CuCdScS3 (Cm)

CuCdScS3 was built from CuCdGaS3 (Cm; itself a constructed crystal) by replacing Ga by Sc.

Method
HSE06: hybrid DFT (our DFT code), gave the structure
r2SCAN: meta-GGA DFT (our DFT code), relaxed for itself
SevenNet-l3i5: machine-learned potential, relaxed for itself
mBJ: DFT with a model potential (VASP), at the HSE06 geometry

Computing times, on virtual CPUs of a shared AMD EPYC server
Method | k-points | One run
HSE06 (our DFT code) | 7×5×7 | 2 min on 4 CPUs
r2SCAN (our DFT code) | 7×5×7 | 76 s on 1 CPU
mBJ (VASP) | 7×5×7 | not given
TASK (VASP) | 7×5×7 | not given
HISS (our DFT code) | 4×3×4 | 1.7 min on 1 CPU
SevenNet-l3i5 | n/a | under 1 s on 1 CPU
One run is the wall time to compute the 6-atom cell from scratch, at fixed geometry with those k-points, plus any analysis of its bands, orbitals and charges, which differs between methods. Semilocal runs correct the energies, forces and stresses of HISS (our DFT code) for a coarse k-mesh, and a single run's time leaves them out.

The formation energy's elemental references include the S8 molecule.

Properties
Property | Method and value
Band gap (eV) | HSE06 gives 2.54, r2SCAN gives 1.67, mBJ gives 1.63
Formation energy (eV/atom) | HSE06 gives −1.150, r2SCAN gives −1.168, SevenNet-l3i5 gives −0.945
Volume per atom (Å³) | HSE06 gives 22.63, r2SCAN gives 22.29, SevenNet-l3i5 gives 22.99
Bulk modulus (GPa) | SevenNet-l3i5 gives 59
Shear modulus (GPa) | SevenNet-l3i5 gives 14
Debye temperature from elasticity (K) | SevenNet-l3i5 gives 228
Highest TO phonon at Γ (cm⁻¹) | HSE06 gives 376, r2SCAN gives 374, SevenNet-l3i5 gives 325

Stability
At 0 K, HSE06 finds no imaginary vibration at the zone centre.

Structure
The crystal is monoclinic (Cm). Its primitive cell in POSCAR format:
CuCdScS3
1.0
1.1679 -3.8909 0
-2.3103 -0.6935 -5.0413
5.7523 3.8474 -0.0327
S Cu Sc Cd
3 1 1 1
Direct
0.847 0.1136 0.6941
0.5002 0.7912 0.0003
0.1671 0.4081 0.3343
0.0028 0.0001 0.0056
0.3429 0.3639 0.6858
0.6648 0.6782 0.3295

Sc has 4 S at 2.41 to 2.48 Å; Cd has 4 S at 2.51 to 2.59 Å; Cu has 4 S at 2.34 to 2.40 Å.